Relaxed structures: P21/c XeF4(10-2) on Fd-3m MgAl2O4(110)

1 cell of XeF4(10-2) on 1 of MgAl2O4(110), with [010] along [1-10]; the film is strained by +1.0% and −1.5% in the plane and −0.1% along its normal. The learned potential PET-MAD placed the film on the substrate, for up to three pairs of terminations. DFT then relaxed up to 6 Å on each side of the interface, with the rest of the substrate held and the rest of the film rigid, and the same atoms of each slab alone.

The interface (28 Al, 48 F, 14 Mg, 56 O and 12 Xe atoms), relaxed in r2SCAN+rVV10:
158
Lattice="5.7005 0 0 0 8.0617 0 0 0 56" pbc="T T F"
O 3.697 4.549 7.583
O 2.929 1.198 7.788
Al 3.006 3.001 7.916
O 1.476 2.97 8.845
Mg 5.477 4.125 8.834
Mg 2.95 5.984 8.781
O 1.402 7.169 8.991
Al 1.571 0.89 9.062
O 4.378 7.204 9.098
Al 4.166 0.88 9.204
O 4.21 2.736 9.247
O 0.067 0.906 10.122
Al 0.059 6.991 10.274
O 2.78 1.151 10.405
Al 2.868 3.035 10.549
O 2.862 4.902 10.53
O 0.004 5.119 10.503
Mg 0.008 1.99 11.786
O 1.563 3.14 11.844
Al 1.419 5.048 11.81
Al 4.286 5.063 11.824
O 1.259 6.923 11.815
O 4.456 6.942 11.835
O 4.139 3.13 11.896
Mg 2.849 7.974 11.89
O 2.85 4.93 13.098
O 0 5.147 13.098
Al 2.85 3.023 13.251
Al 0 7.054 13.251
O 0 0.899 13.404
O 2.85 1.116 13.404
Al 1.425 1.008 14.676
Al 4.275 1.008 14.676
O 1.578 2.915 14.676
O 4.122 2.915 14.676
Mg 0 4.031 14.676
Mg 2.85 6.046 14.676
O 1.272 7.162 14.676
O 4.429 7.162 14.676
O 0 0.899 15.948
O 2.85 1.116 15.948
Al 2.85 3.023 16.101
Al 0 7.054 16.101
O 2.85 4.93 16.255
O 0 5.147 16.255
Mg 2.85 0 17.526
Mg 0 2.015 17.526
O 1.578 3.131 17.526
O 4.122 3.131 17.526
Al 1.425 5.039 17.526
Al 4.275 5.039 17.526
O 1.272 6.946 17.526
O 4.429 6.946 17.526
O 2.85 4.93 18.798
O 0 5.147 18.798
Al 2.85 3.023 18.951
Al 0 7.054 18.951
O 0 0.899 19.105
O 2.85 1.116 19.105
Al 1.425 1.008 20.377
Al 4.275 1.008 20.377
O 1.578 2.915 20.377
O 4.122 2.915 20.377
Mg 0 4.031 20.377
Mg 2.85 6.046 20.377
O 1.272 7.162 20.377
O 4.429 7.162 20.377
O 0 0.899 21.648
O 2.85 1.116 21.648
Al 2.85 3.023 21.802
Al 0 7.054 21.802
O 2.85 4.93 21.955
O 0 5.147 21.955
Mg 0.003 2.045 23.212
O 1.591 3.147 23.232
O 4.117 3.148 23.221
O 1.27 6.936 23.194
O 4.437 6.939 23.195
Mg 2.853 8.031 23.228
Al 1.433 5.047 23.255
Al 4.274 5.048 23.254
O 0.005 5.134 24.517
O 2.856 4.965 24.552
Al 0.004 7.05 24.64
Al 2.864 3.066 24.673
O 0.016 0.928 24.762
O 2.857 1.137 24.755
O 1.35 7.219 25.874
O 4.377 7.209 25.889
Al 1.411 1.006 26.035
Al 4.321 0.985 26.026
O 4.168 2.876 26.023
O 1.615 2.905 26.074
Mg 0.022 4.02 26.146
Mg 2.852 6.121 26.352
F 0.021 1.038 27.228
O 2.865 1.112 27.216
Al 2.969 2.923 27.544
F 3.01 4.67 27.497
O 0.269 5.264 27.651
F 2.811 6.838 28.453
F 4.211 2.856 28.736
F 1.587 2.959 28.781
Xe 0.611 4.868 29.436
F 5.585 6.603 29.784
Xe 3.022 0.231 29.88
F 0.235 0.963 31.073
F 3.531 4.824 31.076
F 3.13 1.51 31.38
F 0.785 4.972 31.473
F 4.254 6.991 32.578
F 5.197 2.964 32.732
Xe 0.465 1.304 32.991
Xe 3.378 5.28 32.991
F 1.423 7.652 33.216
F 2.519 3.576 33.428
F 3.502 1.097 34.481
F 0.408 5.132 34.482
F 0.655 1.812 34.879
F 3.263 5.839 34.879
F 4.245 3.468 35.856
F 5.378 7.499 35.867
Xe 3.377 1.761 36.336
Xe 0.535 5.782 36.341
F 2.511 0.05 36.812
F 1.393 4.071 36.816
F 0.408 1.705 37.801
F 3.502 5.732 37.8
F 3.263 2.412 38.197
F 0.655 6.447 38.198
F 4.245 0.042 39.175
F 5.378 4.073 39.186
Xe 0.535 2.355 39.66
Xe 3.377 6.396 39.655
F 1.393 0.644 40.135
F 2.511 4.685 40.13
F 3.502 2.305 41.119
F 0.408 6.34 41.12
F 0.655 3.02 41.516
F 3.263 7.047 41.516
F 5.434 0.555 42.632
F 4.182 4.572 42.607
Xe 3.38 2.817 43.029
Xe 0.519 6.845 43.032
F 2.577 1.065 43.454
F 1.311 5.09 43.457
F 3.446 6.668 44.545
F 0.448 2.673 44.55
F 3.289 3.306 44.956
F 0.625 7.317 44.961
F 4.149 0.84 46.065
F 5.467 4.892 46.141
Xe 0.513 3.093 46.488
Xe 3.383 7.126 46.474
F 1.286 1.312 46.874
F 2.604 5.355 46.894
F 0.56 3.518 48.396
F 3.375 7.603 48.371

The strained slab of P21/c XeF4(10-2) alone (48 F and 12 Xe atoms), relaxed in r2SCAN+rVV10:
60
Lattice="5.7005 0 0 0 8.0617 0 0 0 34.56" pbc="T T F"
F 3.546 0.135 6.927
F 0.594 4.149 6.938
F 5.636 6.421 8.348
F 4.193 2.398 8.354
Xe 3.478 0.627 8.803
Xe 0.652 4.653 8.812
F 1.357 2.871 9.249
F 2.773 6.904 9.229
F 0.547 0.397 10.38
F 3.579 4.434 10.377
F 3.393 1.132 10.709
F 0.733 5.169 10.715
F 5.546 2.671 11.832
F 4.282 6.705 11.832
Xe 0.652 0.94 12.27
Xe 3.481 4.971 12.268
F 2.678 3.237 12.715
F 1.457 7.269 12.717
F 3.612 0.762 13.76
F 0.519 4.797 13.76
F 0.766 1.477 14.157
F 3.373 5.504 14.157
F 4.356 3.134 15.134
F 5.489 7.165 15.145
Xe 3.488 1.427 15.614
Xe 0.646 5.447 15.619
F 1.504 3.736 16.094
F 2.622 7.777 16.09
F 0.519 1.37 17.079
F 3.612 5.397 17.078
F 3.373 2.078 17.476
F 0.766 6.112 17.476
F 5.489 3.738 18.464
F 4.356 7.769 18.453
Xe 0.646 2.021 18.938
Xe 3.488 6.062 18.933
F 1.504 0.309 19.413
F 2.622 4.35 19.409
F 3.612 1.971 20.397
F 0.519 6.005 20.398
F 0.766 2.685 20.795
F 3.373 6.713 20.794
F 5.545 0.22 21.911
F 4.292 4.237 21.885
Xe 3.491 2.482 22.307
Xe 0.629 6.511 22.31
F 2.688 0.731 22.732
F 1.421 4.755 22.735
F 0.559 2.339 23.829
F 3.557 6.334 23.823
F 3.4 2.971 24.234
F 0.735 6.983 24.239
F 4.26 0.505 25.343
F 5.578 4.557 25.419
Xe 0.624 2.759 25.766
Xe 3.493 6.791 25.753
F 1.396 0.977 26.152
F 2.715 5.021 26.172
F 3.486 7.268 27.649
F 0.67 3.184 27.674
